Relaxed structures from a DFT study of Ti(CH3NCH2)(N(CH3)2)Cl2 adsorbed on Al-terminated Al3Ti(110)

They can include metastable forms and reference structures, such as a clean host or a free molecule. Learned potentials proposed many of the starting structures, and made any amorphous part.

A slab (Al66C4Cl2H11N2Ti19), relaxed in rev-vdW-DF2 with the first 48 atoms held:
104
Lattice="10.842 0 0 -2.7105 12.9145 0 0 0 27.5" pbc="T T F"
Al 1.355 2.152 6
Al 4.066 2.152 6
Al 6.776 2.152 6
Al 9.487 2.152 6
Al -1.355 6.457 6
Al 1.355 6.457 6
Al 4.066 6.457 6
Al 6.776 6.457 6
Al -1.355 10.762 6
Al 1.355 10.762 6
Al 4.066 10.762 6
Al 6.776 10.762 6
Al 0 0 7.355
Ti 2.711 0 7.355
Al 5.421 0 7.355
Ti 8.132 0 7.355
Ti 0 4.305 7.355
Al 2.71 4.305 7.355
Ti 5.421 4.305 7.355
Al 8.132 4.305 7.355
Al 0 8.61 7.355
Ti 2.711 8.61 7.355
Al 5.421 8.61 7.355
Ti 8.131 8.61 7.355
Al 1.355 2.152 8.71
Al 4.066 2.152 8.71
Al 6.776 2.152 8.71
Al 9.487 2.152 8.71
Al -1.355 6.457 8.71
Al 1.355 6.457 8.71
Al 4.066 6.457 8.71
Al 6.776 6.457 8.71
Al -1.355 10.762 8.71
Al 1.355 10.762 8.71
Al 4.066 10.762 8.71
Al 6.776 10.762 8.71
Ti 0 0 10.066
Al 2.711 0 10.066
Ti 5.421 0 10.066
Al 8.132 0 10.066
Al 0 4.305 10.066
Ti 2.71 4.305 10.066
Al 5.421 4.305 10.066
Ti 8.132 4.305 10.066
Ti 0 8.61 10.066
Al 2.711 8.61 10.066
Ti 5.421 8.61 10.066
Al 8.131 8.61 10.066
Al 1.36 2.151 11.416
Al 4.07 2.153 11.411
Al 6.783 2.161 11.412
Al 9.489 2.155 11.415
Al 1.349 6.45 11.364
Al 4.055 6.451 11.361
Al 6.766 6.468 11.383
Al 9.477 6.464 11.447
Al -1.359 10.765 11.389
Al 1.351 10.759 11.364
Al 6.771 10.755 11.391
Al 4.065 10.756 11.452
Ti 2.685 8.592 12.725
Ti 8.142 0.009 12.758
Ti 0.002 4.323 12.792
Ti 5.415 4.34 12.78
Al 5.384 8.628 12.85
Ti 8.107 8.627 12.824
Ti 0.014 12.896 12.776
Al -0.005 8.597 12.908
Al 0.012 0.001 12.992
Al 5.447 0.007 13.003
Al 2.708 4.273 12.953
Al 8.138 4.38 13.048
Al 1.367 6.441 13.978
Al 4.008 6.474 13.984
Al 1.392 10.754 13.982
Al 1.359 2.156 14.076
Al 4.071 2.158 14.067
Al 6.785 2.164 14.065
Al 9.487 2.168 14.067
Al 6.7 6.49 14.079
Al -1.297 10.753 14.086
Al 6.781 10.805 14.108
Al 4.047 10.728 14.206
Al -1.347 6.562 14.252
Ti 7.944 8.698 15.638
C 4.997 10.078 15.936
H 4.758 9.009 16.005
N 6.477 10.315 15.995
H 0.351 8.233 16.141
N -1.413 7.018 16.168
Cl 6.311 7.148 16.413
Cl -1.269 10.261 16.446
H 8.151 5.325 16.501
C -0.116 7.441 16.738
H 0.582 6.581 16.781
H 4.512 10.578 16.792
H 5.985 12.228 16.781
H 7.716 11.834 16.866
H -1.004 5.113 17.022
C 9.005 5.837 16.961
C 6.71 11.415 16.963
H -0.244 7.816 17.77
H 8.722 6.127 17.988
H 6.572 11.055 17.997

A slab (Al66C4Cl2H11N2Ti19), relaxed in rev-vdW-DF2 with the first 48 atoms held:
104
Lattice="10.842 0 0 -2.7105 12.9145 0 0 0 27.5" pbc="T T F"
Al 1.355 2.152 6
Al 4.066 2.152 6
Al 6.776 2.152 6
Al 9.487 2.152 6
Al -1.355 6.457 6
Al 1.355 6.457 6
Al 4.066 6.457 6
Al 6.776 6.457 6
Al -1.355 10.762 6
Al 1.355 10.762 6
Al 4.066 10.762 6
Al 6.776 10.762 6
Al 0 0 7.355
Ti 2.711 0 7.355
Al 5.421 0 7.355
Ti 8.132 0 7.355
Ti 0 4.305 7.355
Al 2.71 4.305 7.355
Ti 5.421 4.305 7.355
Al 8.132 4.305 7.355
Al 0 8.61 7.355
Ti 2.711 8.61 7.355
Al 5.421 8.61 7.355
Ti 8.131 8.61 7.355
Al 1.355 2.152 8.71
Al 4.066 2.152 8.71
Al 6.776 2.152 8.71
Al 9.487 2.152 8.71
Al -1.355 6.457 8.71
Al 1.355 6.457 8.71
Al 4.066 6.457 8.71
Al 6.776 6.457 8.71
Al -1.355 10.762 8.71
Al 1.355 10.762 8.71
Al 4.066 10.762 8.71
Al 6.776 10.762 8.71
Ti 0 0 10.066
Al 2.711 0 10.066
Ti 5.421 0 10.066
Al 8.132 0 10.066
Al 0 4.305 10.066
Ti 2.71 4.305 10.066
Al 5.421 4.305 10.066
Ti 8.132 4.305 10.066
Ti 0 8.61 10.066
Al 2.711 8.61 10.066
Ti 5.421 8.61 10.066
Al 8.131 8.61 10.066
Al 4.061 10.766 11.347
Al 1.347 2.142 11.399
Al 4.057 2.143 11.423
Al 6.77 2.16 11.378
Al 9.473 2.16 11.361
Al 1.362 6.449 11.414
Al 4.067 6.447 11.413
Al -1.351 6.464 11.411
Al 6.778 6.456 11.412
Al -1.362 10.767 11.4
Al 1.348 10.76 11.409
Al 6.78 10.772 11.431
Ti 8.107 0.017 12.721
Ti -0.011 4.278 12.781
Ti 5.416 4.275 12.792
Ti 2.729 8.617 12.768
Ti 8.144 8.614 12.766
Ti -0.032 12.887 12.825
Al 5.411 0 12.909
Al 10.808 0.008 12.853
Al 2.706 4.242 13.043
Al 8.123 4.325 12.955
Al 0.02 8.631 12.989
Al 5.447 8.581 12.999
Al 4.114 10.751 13.945
Al 6.78 2.149 14.009
Al 9.43 2.135 13.988
Al 1.292 2.126 14.125
Al 4.06 6.44 14.065
Al 6.779 6.447 14.073
Al -1.348 6.454 14.065
Al 1.363 6.451 14.066
Al 1.414 10.792 14.139
Al 6.761 10.808 14.139
Al 4.068 2.078 14.181
Al -1.4 10.684 14.169
Ti -0.192 12.694 15.612
C 7.613 11.425 15.907
N 1.3 11.084 16.084
N -1.757 11.476 16.074
H 3.021 12.347 16.215
H 7.183 12.416 16.151
H -0.039 9.423 16.312
Cl 0.971 1.596 16.391
Cl 4.128 1.495 16.476
H 1.688 9.033 16.507
H 7.21 10.694 16.637
C 0.915 9.798 16.712
H 3.279 10.654 16.739
C 2.561 11.498 16.734
C -1.463 11.385 17.521
H 0.828 9.9 17.808
H -0.431 11.702 17.771
H 2.383 11.793 17.785
H -1.59 10.356 17.895
H -2.151 12.054 18.062

A slab (Al66C4Cl2H11N2Ti19), relaxed in rev-vdW-DF2 with the first 48 atoms held:
104
Lattice="10.842 0 0 -2.7105 12.9145 0 0 0 27.5" pbc="T T F"
Al 1.355 2.152 6
Al 4.066 2.152 6
Al 6.776 2.152 6
Al 9.487 2.152 6
Al -1.355 6.457 6
Al 1.355 6.457 6
Al 4.066 6.457 6
Al 6.776 6.457 6
Al -1.355 10.762 6
Al 1.355 10.762 6
Al 4.066 10.762 6
Al 6.776 10.762 6
Al 0 0 7.355
Ti 2.711 0 7.355
Al 5.421 0 7.355
Ti 8.132 0 7.355
Ti 0 4.305 7.355
Al 2.71 4.305 7.355
Ti 5.421 4.305 7.355
Al 8.132 4.305 7.355
Al 0 8.61 7.355
Ti 2.711 8.61 7.355
Al 5.421 8.61 7.355
Ti 8.131 8.61 7.355
Al 1.355 2.152 8.71
Al 4.066 2.152 8.71
Al 6.776 2.152 8.71
Al 9.487 2.152 8.71
Al -1.355 6.457 8.71
Al 1.355 6.457 8.71
Al 4.066 6.457 8.71
Al 6.776 6.457 8.71
Al -1.355 10.762 8.71
Al 1.355 10.762 8.71
Al 4.066 10.762 8.71
Al 6.776 10.762 8.71
Ti 0 0 10.066
Al 2.711 0 10.066
Ti 5.421 0 10.066
Al 8.132 0 10.066
Al 0 4.305 10.066
Ti 2.71 4.305 10.066
Al 5.421 4.305 10.066
Ti 8.132 4.305 10.066
Ti 0 8.61 10.066
Al 2.711 8.61 10.066
Ti 5.421 8.61 10.066
Al 8.131 8.61 10.066
Al 9.479 2.134 11.415
Al 1.35 2.153 11.367
Al 4.066 2.155 11.407
Al 6.798 2.163 11.426
Al -1.355 6.457 11.412
Al 1.356 6.463 11.414
Al 4.062 6.462 11.41
Al 6.776 6.456 11.408
Al -1.366 10.772 11.358
Al 1.353 10.755 11.447
Al 4.072 10.751 11.394
Al 6.776 10.76 11.359
Ti 2.7 0.01 12.737
Ti 8.154 0 12.843
Ti -0.009 4.303 12.775
Ti 5.393 4.315 12.764
Ti 2.715 8.619 12.772
Ti 8.139 8.602 12.77
Al 0.025 0.004 12.872
Al 5.416 0.015 12.877
Al 8.118 4.296 12.939
Al 2.688 4.339 12.969
Al 0.015 8.612 13.01
Al 5.422 8.565 12.959
Al 1.354 2.148 13.985
Al 6.815 10.699 13.965
Al -1.369 10.755 13.961
Al 3.99 2.177 14.133
Al 9.553 2.232 14.055
Al 6.609 2.289 14.116
Al 6.772 6.428 14.07
Al 9.481 6.45 14.067
Al 1.345 6.474 14.075
Al 4.054 6.458 14.071
Al 4.067 10.699 14.077
Al 1.345 10.809 14.248
H 5.664 12.809 14.863
C 8.481 0.958 15.256
Ti 2.875 12.851 15.586
N 7.176 1.436 15.772
H 9.173 0.739 16.095
H -0.315 12.645 16.074
N 1.335 11.291 16.166
Cl 4.193 1.69 16.517
H 2.509 9.546 16.566
Cl 4.433 11.342 16.564
H -0.702 11.033 16.745
C 0.069 11.831 16.7
H 8.168 2.962 16.869
C 7.38 2.199 17.013
C 1.68 10.118 17.003
H 0.805 9.445 17.075
H 6.455 2.704 17.313
H 0.21 12.215 17.727
H 7.703 1.526 17.828
H 1.966 10.423 18.024

A slab (Al66C4Cl2H11N2Ti19), relaxed in rev-vdW-DF2 with the first 48 atoms held:
104
Lattice="10.842 0 0 -2.7105 12.9145 0 0 0 27.5" pbc="T T F"
Al 1.355 2.152 6
Al 4.066 2.152 6
Al 6.776 2.152 6
Al 9.487 2.152 6
Al -1.355 6.457 6
Al 1.355 6.457 6
Al 4.066 6.457 6
Al 6.776 6.457 6
Al -1.355 10.762 6
Al 1.355 10.762 6
Al 4.066 10.762 6
Al 6.776 10.762 6
Al 0 0 7.355
Ti 2.711 0 7.355
Al 5.421 0 7.355
Ti 8.132 0 7.355
Ti 0 4.305 7.355
Al 2.71 4.305 7.355
Ti 5.421 4.305 7.355
Al 8.132 4.305 7.355
Al 0 8.61 7.355
Ti 2.711 8.61 7.355
Al 5.421 8.61 7.355
Ti 8.131 8.61 7.355
Al 1.355 2.152 8.71
Al 4.066 2.152 8.71
Al 6.776 2.152 8.71
Al 9.487 2.152 8.71
Al -1.355 6.457 8.71
Al 1.355 6.457 8.71
Al 4.066 6.457 8.71
Al 6.776 6.457 8.71
Al -1.355 10.762 8.71
Al 1.355 10.762 8.71
Al 4.066 10.762 8.71
Al 6.776 10.762 8.71
Ti 0 0 10.066
Al 2.711 0 10.066
Ti 5.421 0 10.066
Al 8.132 0 10.066
Al 0 4.305 10.066
Ti 2.71 4.305 10.066
Al 5.421 4.305 10.066
Ti 8.132 4.305 10.066
Ti 0 8.61 10.066
Al 2.711 8.61 10.066
Ti 5.421 8.61 10.066
Al 8.131 8.61 10.066
Al 4.066 10.761 11.35
Al 1.353 2.141 11.409
Al 4.065 2.145 11.418
Al 6.779 2.157 11.381
Al 9.482 2.153 11.365
Al 4.063 6.446 11.414
Al -1.353 6.466 11.412
Al 1.356 6.458 11.413
Al 6.778 6.454 11.413
Al -1.353 10.777 11.435
Al 1.356 10.772 11.43
Al 6.775 10.76 11.357
Ti 8.136 0 12.745
Ti -0.007 4.293 12.773
Ti 5.424 4.279 12.791
Ti 2.72 8.622 12.776
Ti 8.13 8.636 12.783
Ti -0.002 12.912 12.78
Al 10.834 0.006 12.905
Al 5.425 8.553 12.942
Al 2.716 12.913 12.924
Al 2.71 4.244 13.04
Al 8.13 4.338 12.956
Al 0.006 8.699 13.047
Al 4.114 10.735 13.948
Al 6.796 2.159 14.014
Al 9.452 2.164 13.995
Al 6.745 10.748 13.968
Al 1.335 2.112 14.146
Al 4.059 6.444 14.07
Al -1.348 6.474 14.063
Al 1.354 6.462 14.06
Al 6.778 6.453 14.077
Al 4.089 2.076 14.179
Al -1.384 10.84 14.206
Al 1.422 10.819 14.205
Ti -0.079 12.646 15.898
H 3.211 12.467 16.106
N 1.508 11.175 16.155
H 7.949 11.371 16.246
C -1.82 11.068 16.311
Cl 1 1.75 16.382
Cl 4.197 1.542 16.525
H 0.235 9.491 16.498
H -1.786 9.982 16.542
H 3.541 10.793 16.656
C 2.809 11.626 16.684
H 1.953 9.214 16.851
C 1.138 9.958 16.912
N -1.107 11.874 17.235
H 2.711 11.947 17.737
H 0.957 10.199 17.974
H 8.19 12.511 18.509
C -1.624 12.102 18.558
H -1.663 11.157 19.132
H -0.989 12.819 19.097

A slab (Al66C4Cl2H11N2Ti19), relaxed in rev-vdW-DF2 with the first 48 atoms held:
104
Lattice="10.842 0 0 -2.7105 12.9145 0 0 0 27.5" pbc="T T F"
Al 1.355 2.152 6
Al 4.066 2.152 6
Al 6.776 2.152 6
Al 9.487 2.152 6
Al -1.355 6.457 6
Al 1.355 6.457 6
Al 4.066 6.457 6
Al 6.776 6.457 6
Al -1.355 10.762 6
Al 1.355 10.762 6
Al 4.066 10.762 6
Al 6.776 10.762 6
Al 0 0 7.355
Ti 2.711 0 7.355
Al 5.421 0 7.355
Ti 8.132 0 7.355
Ti 0 4.305 7.355
Al 2.71 4.305 7.355
Ti 5.421 4.305 7.355
Al 8.132 4.305 7.355
Al 0 8.61 7.355
Ti 2.711 8.61 7.355
Al 5.421 8.61 7.355
Ti 8.131 8.61 7.355
Al 1.355 2.152 8.71
Al 4.066 2.152 8.71
Al 6.776 2.152 8.71
Al 9.487 2.152 8.71
Al -1.355 6.457 8.71
Al 1.355 6.457 8.71
Al 4.066 6.457 8.71
Al 6.776 6.457 8.71
Al -1.355 10.762 8.71
Al 1.355 10.762 8.71
Al 4.066 10.762 8.71
Al 6.776 10.762 8.71
Ti 0 0 10.066
Al 2.711 0 10.066
Ti 5.421 0 10.066
Al 8.132 0 10.066
Al 0 4.305 10.066
Ti 2.71 4.305 10.066
Al 5.421 4.305 10.066
Ti 8.132 4.305 10.066
Ti 0 8.61 10.066
Al 2.711 8.61 10.066
Ti 5.421 8.61 10.066
Al 8.131 8.61 10.066
Al 1.361 2.157 11.389
Al 4.063 2.157 11.381
Al 6.777 2.151 11.415
Al 9.482 2.157 11.45
Al 9.486 6.447 11.406
Al 1.359 6.454 11.411
Al 4.068 6.463 11.412
Al 6.775 6.453 11.412
Al -1.356 10.757 11.362
Al 1.351 10.752 11.359
Al 4.065 10.767 11.432
Al 6.778 10.776 11.4
Ti 0.001 12.904 12.744
Ti 0.019 4.287 12.769
Ti 5.414 4.287 12.775
Ti 2.705 8.623 12.787
Ti 8.132 8.61 12.788
Ti 5.417 12.909 12.778
Al 8.139 4.217 12.942
Al -2.696 12.912 12.892
Al 2.696 12.887 12.941
Al 2.714 4.313 12.956
Al -0.005 8.551 12.954
Al 5.418 8.672 13.064
Al 1.379 2.141 14.035
Al 4.036 2.147 14.012
Al -1.326 10.743 13.986
Al 1.312 10.73 13.965
Al 1.361 6.443 14.068
Al 6.776 6.43 14.062
Al 9.482 6.415 14.061
Al 4.072 6.456 14.064
Al 6.81 10.841 14.112
Al 6.73 2.098 14.169
Al 9.548 2.058 14.238
Al 4.022 10.823 14.214
Ti 5.241 12.907 15.907
N 7.283 1.98 16.03
H 8.736 3.544 16.02
C 8.688 2.438 16.089
N 3.976 11.249 16.149
H 2.411 12.702 16.16
Cl 7.319 11.654 16.271
H 5.299 9.625 16.541
H 1.899 11.057 16.608
C 2.723 11.794 16.704
H 6.289 3.633 16.894
H 5.412 2.083 17.026
H 9.165 2.163 17.045
H 3.589 9.327 16.959
C 4.394 10.083 16.961
C 6.409 2.549 17.069
H 2.852 12.039 17.771
H 4.605 10.396 17.995
H 6.835 2.381 18.068
Cl 8.048 0.091 18.265
